Relaxed structures from a DFT study of these cases:
- a single Rh adatom on bare α-Al2O3(0001)
- a 2-atom Rh cluster on bare α-Al2O3(0001)
- a 3-atom Rh cluster on bare α-Al2O3(0001)
- a 4-atom Rh cluster on bare α-Al2O3(0001)
- a 5-atom Rh cluster on bare α-Al2O3(0001)
- a 6-atom Rh cluster on bare α-Al2O3(0001)

They can include metastable forms and reference structures, such as a clean host or a free molecule. Learned potentials proposed many of the starting structures, and made any amorphous part.

A slab (Al56O84Rh4, net moment 4 μB), relaxed in PBEsol with the first 35 atoms held:
144
Lattice="12.5758 0 0 -6.2879 10.891 0 0 0 25.3" pbc="T T F"
Al 0.001 0 2
Al 8.085 1.556 2
Al 3.594 3.112 2
Al -0.897 4.668 2
Al 7.187 6.224 2
Al 2.696 7.78 2
Al -1.796 9.336 2
O 11.002 0.59 2.137
O 1.299 1.069 2.137
O 3.871 1.453 2.137
O 6.511 2.146 2.137
O 9.383 2.625 2.137
O -0.621 3.009 2.137
O 2.019 3.702 2.137
O 4.892 4.181 2.137
O 7.464 4.565 2.137
O -2.472 5.258 2.137
O 0.401 5.737 2.137
O 2.972 6.121 2.137
O 5.612 6.814 2.137
O -4.091 7.293 2.137
O -1.519 7.677 2.137
O 1.121 8.369 2.137
O 3.994 8.848 2.137
O 6.565 9.233 2.137
O -3.37 9.925 2.137
O -0.498 10.404 2.137
O 2.074 10.789 2.137
Al 5.39 1.038 3.002
Al 0.899 2.593 3.002
Al 8.984 4.149 3.002
Al 4.492 5.705 3.002
Al 0.001 7.261 3.002
Al -4.49 8.817 3.002
Al 3.594 10.373 3.002
Al 2.689 0.517 3.291
Al 10.784 2.073 3.297
Al 6.292 3.637 3.294
Al 1.795 5.189 3.29
Al -2.698 6.742 3.298
Al 5.392 8.297 3.3
Al 0.901 9.851 3.297
O 4.279 0.06 4.293
O 6.795 0.568 4.305
O 9.606 0.93 4.293
O -0.213 1.616 4.295
O 2.311 2.106 4.28
O 5.106 2.481 4.278
O 7.852 3.156 4.316
O 10.369 3.664 4.29
O 0.605 4.048 4.284
O 3.378 4.743 4.268
O 5.897 5.226 4.286
O 8.69 5.594 4.291
O -1.12 6.291 4.291
O 1.39 6.796 4.285
O 4.21 7.165 4.286
O 6.977 7.846 4.286
O -3.087 8.335 4.291
O -0.289 8.729 4.308
O 2.475 9.401 4.3
O 4.997 9.894 4.3
O -4.773 10.265 4.287
Al 3.595 3.135 5.135
Al 8.118 1.535 5.205
Al -0.914 4.661 5.18
Al 7.183 6.23 5.197
Al 2.699 7.782 5.19
Al -1.816 9.33 5.208
Al -6.275 10.884 5.204
Al 5.382 1.036 5.53
Al 0.883 2.575 5.621
Al 8.967 4.147 5.609
Al 4.508 5.72 5.628
Al -0.005 7.276 5.589
Al -4.499 8.812 5.605
Al 3.614 10.366 5.615
O 2.209 3.59 6.412
O 4.711 4.061 6.443
O 2.955 6.356 6.435
O 8.383 0.106 6.498
O 11.186 0.486 6.511
O 1.131 0.958 6.484
O 3.913 1.641 6.523
O 9.17 2.526 6.517
O -0.625 3.235 6.484
O 7.463 4.765 6.508
O -2.307 5.144 6.497
O 0.211 5.652 6.483
O 5.809 6.717 6.475
O 8.306 7.199 6.502
O -1.499 7.894 6.511
O 1.278 8.236 6.548
O 3.813 8.75 6.513
O 6.585 9.438 6.518
O -3.199 9.805 6.497
O -0.678 10.365 6.54
O 6.566 1.998 6.623
Al 1.801 5.179 7.332
Al 2.679 0.523 7.521
Al 10.82 2.076 7.537
Al -2.707 6.738 7.506
Al 5.392 8.274 7.536
Al 0.932 9.846 7.549
Al 6.254 3.693 7.551
Al 3.563 3.158 7.684
Al 0.014 0.03 7.806
Al 8.107 1.555 7.835
Al -0.895 4.644 7.778
Al 7.154 6.226 7.798
Al 2.747 7.736 7.807
Al -1.807 9.349 7.822
Al 5.425 1.055 8.235
O 3.231 4.755 8.449
O 4.098 0.016 8.618
O 2.462 2.064 8.632
O 0.667 4.213 8.602
O 6.022 5.136 8.644
O -1.297 6.172 8.644
O 6.98 0.435 8.652
O 9.633 1.14 8.681
O -0.352 1.565 8.655
O 5.028 2.705 8.703
O 7.658 3.086 8.674
O -2.017 3.558 8.67
O 8.697 5.821 8.658
O 1.58 6.617 8.697
Al -0.009 7.268 8.696
O 4.245 7.306 8.659
O 6.787 7.748 8.679
O -2.909 8.221 8.671
O -0.274 8.933 8.668
O 2.314 9.265 8.679
O 5.193 9.781 8.671
O -4.755 10.501 8.685
Al 8.971 4.155 8.768
Al -4.49 8.826 8.764
Al 3.608 10.357 8.797
Al 0.898 2.569 9.339
Al 4.508 5.694 9.319
Rh 1.905 4.923 10.249
Rh 3.597 2.882 10.479
Rh 3.963 4.925 11.575
Rh 1.543 3.027 11.657

A slab (Al56O84Rh4, net moment 4 μB), relaxed in rev-vdW-DF2 with the first 35 atoms held:
144
Lattice="12.5758 0 0 -6.2879 10.891 0 0 0 25.3" pbc="T T F"
Al 0.001 0 2
Al 8.085 1.556 2
Al 3.594 3.112 2
Al -0.897 4.668 2
Al 7.187 6.224 2
Al 2.696 7.78 2
Al -1.796 9.336 2
O 11.002 0.59 2.137
O 1.299 1.069 2.137
O 3.871 1.453 2.137
O 6.511 2.146 2.137
O 9.383 2.625 2.137
O -0.621 3.009 2.137
O 2.019 3.702 2.137
O 4.892 4.181 2.137
O 7.464 4.565 2.137
O -2.472 5.258 2.137
O 0.401 5.737 2.137
O 2.972 6.121 2.137
O 5.612 6.814 2.137
O -4.091 7.293 2.137
O -1.519 7.677 2.137
O 1.121 8.369 2.137
O 3.994 8.848 2.137
O 6.565 9.233 2.137
O -3.37 9.925 2.137
O -0.498 10.404 2.137
O 2.074 10.789 2.137
Al 5.39 1.038 3.002
Al 0.899 2.593 3.002
Al 8.984 4.149 3.002
Al 4.492 5.705 3.002
Al 0.001 7.261 3.002
Al -4.49 8.817 3.002
Al 3.594 10.373 3.002
Al 2.69 0.517 3.3
Al 10.784 2.073 3.305
Al 6.292 3.636 3.303
Al 1.794 5.189 3.298
Al -2.697 6.742 3.305
Al 5.392 8.297 3.308
Al 0.901 9.851 3.306
O 4.279 0.06 4.303
O 6.795 0.568 4.316
O 9.606 0.931 4.3
O -0.213 1.616 4.304
O 2.311 2.106 4.29
O 5.106 2.483 4.292
O 7.852 3.155 4.325
O 10.372 3.664 4.3
O 0.606 4.048 4.293
O 3.376 4.741 4.279
O 5.896 5.226 4.296
O 8.692 5.595 4.3
O -1.12 6.292 4.3
O 1.392 6.794 4.295
O 4.209 7.164 4.296
O 6.975 7.844 4.296
O -3.088 8.335 4.299
O -0.289 8.729 4.317
O 2.475 9.401 4.307
O 4.997 9.893 4.307
O -4.774 10.267 4.297
Al 8.119 1.535 5.214
Al 3.594 3.133 5.151
Al -0.911 4.664 5.191
Al 7.185 6.228 5.207
Al 2.698 7.783 5.2
Al -1.817 9.33 5.217
Al -6.278 10.883 5.213
Al 5.383 1.036 5.556
Al 0.883 2.576 5.635
Al 8.97 4.146 5.629
Al 4.507 5.721 5.641
Al -0.004 7.277 5.613
Al -4.5 8.812 5.625
Al 3.613 10.366 5.633
O 2.206 3.592 6.437
O 8.379 0.106 6.514
O 11.186 0.488 6.524
O 1.132 0.959 6.504
O 3.907 1.643 6.543
O 9.175 2.522 6.534
O -0.626 3.231 6.504
O 4.71 4.065 6.468
O 7.462 4.765 6.521
O -2.302 5.147 6.514
O 0.214 5.647 6.5
O 2.954 6.351 6.459
O 5.807 6.719 6.494
O 8.307 7.195 6.519
O -1.508 7.895 6.526
O 3.816 8.748 6.527
O 6.578 9.438 6.533
O -3.198 9.809 6.514
O 6.572 2.004 6.643
O 1.287 8.245 6.556
O -0.676 10.359 6.559
Al 1.799 5.179 7.36
Al 2.678 0.522 7.536
Al 10.817 2.074 7.55
Al -2.705 6.738 7.52
Al 5.391 8.277 7.55
Al 6.26 3.694 7.563
Al 0.934 9.843 7.558
Al 3.56 3.158 7.711
Al 0.01 0.025 7.823
Al -0.894 4.647 7.799
Al 7.159 6.227 7.816
Al 2.744 7.74 7.825
Al -1.808 9.344 7.835
Al 8.11 1.556 7.851
Al 5.428 1.055 8.321
O 3.226 4.75 8.499
O 4.096 0.009 8.648
O 0.663 4.212 8.636
O 6.988 0.433 8.683
O 9.631 1.135 8.709
O -0.357 1.56 8.675
O 2.458 2.066 8.665
O 5.028 2.71 8.733
O 7.666 3.087 8.705
O -2.018 3.562 8.698
O 6.026 5.138 8.667
O 8.698 5.815 8.686
O -1.294 6.175 8.677
O 1.574 6.628 8.727
O 4.242 7.308 8.683
O 6.792 7.751 8.706
O -2.912 8.223 8.701
O -0.276 8.927 8.695
O 2.317 9.267 8.708
O 5.186 9.784 8.701
O -4.759 10.496 8.712
Al -0.014 7.269 8.843
Al 8.974 4.155 8.874
Al -4.489 8.827 8.87
Al 3.605 10.358 8.894
Al 4.516 5.699 9.339
Al 0.887 2.563 9.358
Rh 1.894 4.937 10.321
Rh 3.597 2.881 10.557
Rh 3.995 4.954 11.632
Rh 1.498 3.002 11.706

A slab (Al56O84Rh4, net moment 6 μB), relaxed in PBEsol with the first 35 atoms held:
144
Lattice="12.5758 0 0 -6.2879 10.891 0 0 0 25.3" pbc="T T F"
Al 0.001 0 2
Al 8.085 1.556 2
Al 3.594 3.112 2
Al -0.897 4.668 2
Al 7.187 6.224 2
Al 2.696 7.78 2
Al -1.796 9.336 2
O 11.002 0.59 2.137
O 1.299 1.069 2.137
O 3.871 1.453 2.137
O 6.511 2.146 2.137
O 9.383 2.625 2.137
O -0.621 3.009 2.137
O 2.019 3.702 2.137
O 4.892 4.181 2.137
O 7.464 4.565 2.137
O -2.472 5.258 2.137
O 0.401 5.737 2.137
O 2.972 6.121 2.137
O 5.612 6.814 2.137
O -4.091 7.293 2.137
O -1.519 7.677 2.137
O 1.121 8.369 2.137
O 3.994 8.848 2.137
O 6.565 9.233 2.137
O -3.37 9.925 2.137
O -0.498 10.404 2.137
O 2.074 10.789 2.137
Al 5.39 1.038 3.002
Al 0.899 2.593 3.002
Al 8.984 4.149 3.002
Al 4.492 5.705 3.002
Al 0.001 7.261 3.002
Al -4.49 8.817 3.002
Al 3.594 10.373 3.002
Al 2.697 0.518 3.299
Al 10.783 2.076 3.291
Al 6.286 3.632 3.291
Al 1.797 5.186 3.297
Al -2.695 6.743 3.299
Al 5.391 8.299 3.299
Al 0.899 9.851 3.291
O 4.269 0.062 4.295
O 6.783 0.554 4.269
O 9.604 0.93 4.269
O -0.21 1.622 4.292
O 2.295 2.115 4.29
O 5.098 2.492 4.288
O 7.868 3.184 4.269
O 10.389 3.675 4.287
O 0.613 4.049 4.295
O 3.374 4.73 4.294
O 5.888 5.23 4.292
O 8.699 5.608 4.296
O -1.112 6.291 4.291
O 1.404 6.78 4.295
O 4.209 7.154 4.29
O 6.971 7.844 4.306
O -3.089 8.338 4.307
O -0.285 8.707 4.292
O 2.48 9.393 4.287
O 5 9.89 4.295
O -4.775 10.269 4.307
Al 8.085 1.556 5.112
Al 0.001 0.004 5.199
Al 3.587 3.107 5.19
Al -0.9 4.675 5.19
Al 7.184 6.221 5.199
Al 2.704 7.777 5.19
Al -1.791 9.335 5.2
Al 5.377 1.035 5.614
Al 0.906 2.592 5.592
Al 8.986 4.162 5.614
Al 4.489 5.711 5.591
Al -0.003 7.254 5.59
Al -4.49 8.817 5.615
Al 3.604 10.363 5.614
O 8.354 0.105 6.432
O 6.695 2.048 6.435
O 9.206 2.515 6.434
O 11.192 0.487 6.47
O 1.113 0.994 6.531
O 3.869 1.672 6.49
O -0.605 3.218 6.496
O 2.184 3.585 6.508
O 4.702 4.091 6.496
O 7.458 4.779 6.473
O -2.283 5.147 6.491
O 0.217 5.653 6.511
O 2.991 6.321 6.508
O 5.771 6.691 6.529
O 8.303 7.195 6.528
O -1.49 7.874 6.532
O 1.294 8.249 6.496
O 3.804 8.739 6.491
O 6.573 9.439 6.527
O -3.194 9.816 6.529
O -0.681 10.293 6.472
Al 10.786 2.086 7.419
Al 6.273 3.63 7.424
Al 0.906 9.842 7.421
Al 2.717 0.527 7.535
Al 1.798 5.186 7.513
Al -2.698 6.719 7.536
Al 5.373 8.312 7.534
Al 8.086 1.557 7.63
Al 3.605 3.09 7.793
Al -0.922 4.667 7.794
Al 7.205 6.197 7.808
Al 2.708 7.799 7.794
Al -1.781 9.366 7.811
Al 6.257 10.888 7.808
O 6.963 0.452 8.54
O 9.606 1.132 8.533
O 7.691 3.08 8.543
O 5.148 2.678 8.639
O 10.523 3.536 8.642
O 2.295 9.343 8.64
O 4.146 0.01 8.683
O -0.441 1.533 8.671
O 2.487 1.999 8.683
Al 0.896 2.587 8.694
O 0.61 4.258 8.654
O 3.193 4.622 8.654
O 6.079 5.074 8.67
Al 4.497 5.705 8.688
O 8.715 5.744 8.681
O -1.309 6.181 8.683
O 1.587 6.677 8.653
Al -0.004 7.265 8.676
O 4.213 7.377 8.684
O 6.78 7.735 8.672
O -2.9 8.226 8.674
Al -4.49 8.816 8.748
O -0.245 8.951 8.669
O 5.11 9.806 8.68
O -4.773 10.488 8.674
Al 5.432 1.059 9.167
Al 8.979 4.107 9.166
Al 3.56 10.396 9.162
Rh 7.503 0.159 10.598
Rh 9.609 1.733 10.596
Rh 7.197 2.77 10.611
Rh 8.114 1.546 12.474

A slab (Al56O84Rh4, net moment 6 μB), relaxed in rev-vdW-DF2 with the first 35 atoms held:
144
Lattice="12.5758 0 0 -6.2879 10.891 0 0 0 25.3" pbc="T T F"
Al 0.001 0 2
Al 8.085 1.556 2
Al 3.594 3.112 2
Al -0.897 4.668 2
Al 7.187 6.224 2
Al 2.696 7.78 2
Al -1.796 9.336 2
O 11.002 0.59 2.137
O 1.299 1.069 2.137
O 3.871 1.453 2.137
O 6.511 2.146 2.137
O 9.383 2.625 2.137
O -0.621 3.009 2.137
O 2.019 3.702 2.137
O 4.892 4.181 2.137
O 7.464 4.565 2.137
O -2.472 5.258 2.137
O 0.401 5.737 2.137
O 2.972 6.121 2.137
O 5.612 6.814 2.137
O -4.091 7.293 2.137
O -1.519 7.677 2.137
O 1.121 8.369 2.137
O 3.994 8.848 2.137
O 6.565 9.233 2.137
O -3.37 9.925 2.137
O -0.498 10.404 2.137
O 2.074 10.789 2.137
Al 5.39 1.038 3.002
Al 0.899 2.593 3.002
Al 8.984 4.149 3.002
Al 4.492 5.705 3.002
Al 0.001 7.261 3.002
Al -4.49 8.817 3.002
Al 3.594 10.373 3.002
Al 2.696 0.518 3.307
Al 10.783 2.076 3.298
Al 6.286 3.632 3.298
Al 1.798 5.187 3.303
Al -2.695 6.742 3.307
Al 5.391 8.299 3.307
Al 0.899 9.851 3.298
O 4.27 0.06 4.305
O 6.785 0.553 4.28
O 9.604 0.932 4.28
O -0.211 1.621 4.301
O 2.298 2.115 4.301
O 5.099 2.491 4.296
O 7.867 3.184 4.281
O 10.389 3.675 4.296
O 0.614 4.049 4.302
O 3.374 4.731 4.302
O 5.89 5.23 4.301
O 8.697 5.609 4.305
O -1.113 6.289 4.301
O 1.404 6.779 4.302
O 4.207 7.156 4.301
O 6.97 7.844 4.314
O -3.09 8.337 4.315
O -0.286 8.709 4.301
O 2.481 9.393 4.296
O 5.001 9.891 4.306
O -4.775 10.27 4.315
Al 8.085 1.556 5.129
Al 0.004 0.005 5.211
Al 3.591 3.111 5.199
Al -0.897 4.672 5.199
Al 7.182 6.224 5.21
Al 2.698 7.777 5.199
Al -1.793 9.331 5.211
Al 5.376 1.032 5.627
Al 0.907 2.591 5.613
Al 8.986 4.164 5.627
Al 4.49 5.714 5.615
Al -0.006 7.255 5.614
Al -4.49 8.817 5.635
Al 3.606 10.363 5.627
O 8.359 0.104 6.457
O 11.189 0.489 6.495
O 1.115 0.985 6.543
O 3.868 1.669 6.51
O 6.692 2.046 6.457
O 9.206 2.518 6.458
O -0.607 3.219 6.511
O 2.189 3.591 6.525
O 4.704 4.088 6.51
O 7.457 4.777 6.496
O -2.285 5.152 6.511
O 0.219 5.645 6.524
O 2.983 6.324 6.524
O 5.778 6.698 6.543
O 8.305 7.193 6.546
O -1.501 7.878 6.543
O 1.296 8.253 6.51
O 3.809 8.738 6.511
O 6.569 9.438 6.546
O -3.194 9.82 6.546
O -0.678 10.292 6.495
Al 10.788 2.089 7.444
Al 6.272 3.63 7.443
Al 0.907 9.84 7.441
Al 2.713 0.525 7.549
Al 1.798 5.187 7.521
Al -2.698 6.725 7.549
Al 5.377 8.31 7.549
Al 8.086 1.556 7.661
Al 3.603 3.095 7.808
Al -0.917 4.669 7.809
Al 7.203 6.201 7.829
Al 2.706 7.796 7.809
Al -1.784 9.362 7.83
Al 6.26 10.889 7.83
O 6.962 0.45 8.574
O 9.604 1.136 8.578
O 7.688 3.08 8.579
O 4.145 0.007 8.709
O -0.431 1.536 8.701
O 2.485 2.004 8.71
O 5.146 2.678 8.662
O 10.526 3.542 8.664
O 0.611 4.256 8.684
O 3.197 4.624 8.685
O 6.074 5.083 8.701
O 8.713 5.745 8.708
O -1.303 6.183 8.71
O 1.585 6.679 8.684
O 4.21 7.373 8.711
O 6.783 7.737 8.706
O -2.904 8.229 8.706
O -0.25 8.942 8.7
O 2.296 9.341 8.664
O 5.111 9.808 8.709
O -4.774 10.485 8.706
Al 0.898 2.591 8.819
Al 4.495 5.705 8.826
Al 0 7.263 8.822
Al -4.491 8.817 8.85
Al 5.431 1.056 9.192
Al 8.979 4.107 9.188
Al 3.56 10.397 9.192
Rh 7.549 0.106 10.662
Rh 9.595 1.801 10.673
Rh 7.107 2.728 10.665
Rh 8.076 1.541 12.559

A slab (Al56O84Rh5, net moment 3 μB), relaxed in r2SCAN+rVV10 with the first 35 atoms held:
145
Lattice="12.5758 0 0 -6.2879 10.891 0 0 0 25.3" pbc="T T F"
Al 0.001 0 2
Al 8.085 1.556 2
Al 3.594 3.112 2
Al -0.897 4.668 2
Al 7.187 6.224 2
Al 2.696 7.78 2
Al -1.796 9.336 2
O 11.002 0.59 2.137
O 1.299 1.069 2.137
O 3.871 1.453 2.137
O 6.511 2.146 2.137
O 9.383 2.625 2.137
O -0.621 3.009 2.137
O 2.019 3.702 2.137
O 4.892 4.181 2.137
O 7.464 4.565 2.137
O -2.472 5.258 2.137
O 0.401 5.737 2.137
O 2.972 6.121 2.137
O 5.612 6.814 2.137
O -4.091 7.293 2.137
O -1.519 7.677 2.137
O 1.121 8.369 2.137
O 3.994 8.848 2.137
O 6.565 9.233 2.137
O -3.37 9.925 2.137
O -0.498 10.404 2.137
O 2.074 10.789 2.137
Al 5.39 1.038 3.002
Al 0.899 2.593 3.002
Al 8.984 4.149 3.002
Al 4.492 5.705 3.002
Al 0.001 7.261 3.002
Al -4.49 8.817 3.002
Al 3.594 10.373 3.002
Al 2.697 0.517 3.289
Al 10.781 2.075 3.278
Al 6.288 3.632 3.278
Al 1.798 5.189 3.285
Al -2.695 6.743 3.288
Al 5.389 8.299 3.289
Al 0.899 9.851 3.283
O 4.272 0.059 4.292
O 6.782 0.555 4.26
O 9.599 0.929 4.26
O -0.204 1.619 4.281
O 2.298 2.114 4.286
O 5.098 2.49 4.277
O 7.865 3.183 4.257
O 10.392 3.679 4.274
O 0.616 4.047 4.282
O 3.374 4.728 4.283
O 5.888 5.234 4.282
O 8.699 5.61 4.285
O -1.111 6.292 4.28
O 1.405 6.784 4.286
O 4.204 7.151 4.281
O 6.971 7.843 4.299
O -3.092 8.341 4.296
O -0.288 8.71 4.285
O 2.48 9.393 4.279
O 4.999 9.889 4.279
O -4.776 10.273 4.298
Al 8.079 1.553 5.107
Al 3.594 3.108 5.167
Al -0.894 4.682 5.164
Al 7.182 6.226 5.188
Al 2.7 7.78 5.185
Al -1.791 9.329 5.191
Al 6.285 10.885 5.177
Al 5.379 1.022 5.603
Al 0.91 2.592 5.574
Al 8.988 4.172 5.594
Al 4.488 5.72 5.576
Al 0 7.265 5.59
Al -4.487 8.813 5.606
Al 3.591 10.356 5.609
O 8.344 0.113 6.425
O 11.207 0.484 6.427
O 6.689 2.035 6.421
O 9.193 2.52 6.386
O 7.457 4.792 6.437
O 1.105 1.01 6.541
O 3.875 1.675 6.479
O -0.605 3.213 6.463
O 2.187 3.587 6.489
O 4.706 4.092 6.468
O -2.277 5.145 6.472
O 0.218 5.645 6.479
O 2.992 6.322 6.492
O 5.77 6.682 6.527
O 8.303 7.189 6.511
O -1.501 7.878 6.505
O 1.298 8.256 6.484
O 3.809 8.734 6.462
O 6.579 9.443 6.502
O -3.195 9.819 6.506
O -0.674 10.298 6.48
Al 10.754 2.07 7.289
Al 6.303 3.632 7.334
Al 2.713 0.52 7.509
Al 1.797 5.203 7.477
Al -2.701 6.712 7.521
Al 5.371 8.32 7.516
Al 0.927 9.847 7.455
Al 8.098 1.552 7.639
Al 3.595 3.105 7.746
Al -0.914 4.675 7.748
Al 7.219 6.192 7.798
Al 2.709 7.829 7.782
Al -1.78 9.349 7.779
Al 6.248 10.876 7.784
O 9.644 1.102 8.448
O 7.715 3.115 8.466
O 6.971 0.476 8.602
O 5.145 2.679 8.587
O 10.504 3.544 8.565
O 0.608 4.249 8.61
O 3.203 4.629 8.612
O -1.288 6.184 8.647
O 1.582 6.686 8.621
O 6.792 7.733 8.646
O -2.914 8.227 8.642
O -0.256 8.936 8.644
O 2.328 9.369 8.6
O 5.101 9.811 8.622
O -4.782 10.482 8.644
O -2.16 10.882 8.648
O -0.439 1.554 8.67
O 2.499 2.007 8.653
Al 0.92 2.595 8.694
O 6.07 5.063 8.652
Al 4.496 5.715 8.679
O 8.722 5.714 8.656
O 4.213 7.374 8.65
Al 0.005 7.269 8.765
Al -4.494 8.819 8.773
Al 5.393 1.035 9.129
Al 8.958 4.094 9.268
Al 3.575 10.402 9.261
Rh 10.551 2.118 10.183
Rh 6.54 2.999 10.283
Rh 7.642 0.798 10.656
Rh 9.799 0.297 11.63
Rh 8.654 2.848 11.562

A slab (Al56O84Rh5, net moment 5 μB), relaxed in r2SCAN+rVV10 with the first 35 atoms held:
145
Lattice="12.5758 0 0 -6.2879 10.891 0 0 0 25.3" pbc="T T F"
Al 0.001 0 2
Al 8.085 1.556 2
Al 3.594 3.112 2
Al -0.897 4.668 2
Al 7.187 6.224 2
Al 2.696 7.78 2
Al -1.796 9.336 2
O 11.002 0.59 2.137
O 1.299 1.069 2.137
O 3.871 1.453 2.137
O 6.511 2.146 2.137
O 9.383 2.625 2.137
O -0.621 3.009 2.137
O 2.019 3.702 2.137
O 4.892 4.181 2.137
O 7.464 4.565 2.137
O -2.472 5.258 2.137
O 0.401 5.737 2.137
O 2.972 6.121 2.137
O 5.612 6.814 2.137
O -4.091 7.293 2.137
O -1.519 7.677 2.137
O 1.121 8.369 2.137
O 3.994 8.848 2.137
O 6.565 9.233 2.137
O -3.37 9.925 2.137
O -0.498 10.404 2.137
O 2.074 10.789 2.137
Al 5.39 1.038 3.002
Al 0.899 2.593 3.002
Al 8.984 4.149 3.002
Al 4.492 5.705 3.002
Al 0.001 7.261 3.002
Al -4.49 8.817 3.002
Al 3.594 10.373 3.002
Al 2.698 0.525 3.283
Al 10.781 2.076 3.284
Al 6.285 3.629 3.286
Al 1.796 5.186 3.286
Al -2.691 6.737 3.281
Al 5.387 8.299 3.285
Al 0.901 9.855 3.279
O 4.258 0.052 4.283
O 6.791 0.562 4.274
O 9.599 0.936 4.281
O -0.218 1.62 4.279
O 2.293 2.118 4.275
O 5.098 2.488 4.282
O 7.87 3.185 4.281
O 10.381 3.678 4.28
O 0.61 4.041 4.274
O 3.379 4.73 4.286
O 5.89 5.224 4.284
O 8.687 5.618 4.299
O -1.117 6.285 4.278
O 1.406 6.778 4.276
O 4.21 7.16 4.285
O 6.976 7.837 4.291
O -3.094 8.345 4.277
O -0.277 8.706 4.262
O 2.497 9.4 4.275
O 5.013 9.894 4.299
O -4.782 10.267 4.288
Al -1.771 9.318 5.146
Al 0.008 0.027 5.194
Al 8.081 1.565 5.166
Al 3.582 3.109 5.186
Al -0.891 4.666 5.174
Al 7.162 6.21 5.193
Al 2.699 7.776 5.173
Al -4.493 8.819 5.514
Al 5.372 1.057 5.613
Al 0.901 2.604 5.592
Al 8.983 4.153 5.586
Al 4.482 5.696 5.596
Al 0.008 7.242 5.61
Al 3.611 10.371 5.581
O -1.518 7.902 6.443
O 1.327 8.268 6.422
O -0.699 10.288 6.404
O 8.376 0.105 6.452
O 11.186 0.472 6.485
O 1.107 0.986 6.479
O 3.849 1.671 6.454
O 6.701 2.033 6.464
O 9.197 2.535 6.478
O -0.617 3.216 6.477
O 2.187 3.596 6.488
O 4.711 4.082 6.486
O 7.488 4.79 6.504
O -2.301 5.151 6.472
O 0.215 5.617 6.452
O 2.979 6.332 6.483
O 5.785 6.693 6.48
O 8.32 7.274 6.548
O 3.805 8.769 6.51
O 6.626 9.411 6.531
O -3.26 9.768 6.553
Al 0.889 9.853 7.3
Al 2.716 0.551 7.522
Al 10.775 2.086 7.475
Al 6.267 3.599 7.508
Al 1.781 5.2 7.494
Al -2.633 6.733 7.452
Al 5.369 8.284 7.517
Al -1.753 9.372 7.734
Al 0.007 0.023 7.794
Al 8.054 1.553 7.752
Al 3.609 3.101 7.772
Al -0.882 4.686 7.759
Al 7.181 6.216 7.801
Al 2.65 7.768 7.771
Al -4.497 8.836 8.212
O 6.89 0.413 8.549
O -0.196 8.851 8.481
O 4.154 0.007 8.564
O 9.581 1.14 8.611
O -0.411 1.542 8.639
O 5.118 2.649 8.612
O 7.683 3.071 8.637
O -2.017 3.572 8.615
O 0.616 4.257 8.642
O 3.19 4.635 8.629
O 6.056 5.109 8.647
O 8.732 5.821 8.644
O -1.26 6.226 8.585
O 1.519 6.683 8.601
O 4.184 7.364 8.643
O 6.795 7.761 8.602
O -2.898 8.245 8.632
O 5.162 9.792 8.631
O -4.751 10.482 8.607
O 2.474 2.018 8.652
Al 8.98 4.149 8.746
O 2.261 9.331 8.652
Al 0.897 2.601 8.784
Al 4.48 5.705 8.788
Al 3.596 10.382 8.78
Al 5.358 1.059 9.275
Al 0.006 7.233 9.263
Rh 0.51 9.872 10.207
Rh -2.211 7.758 10.607
Rh -1.687 9.887 11.428
Rh 6.08 0.809 11.66
Rh 0.059 7.968 11.658
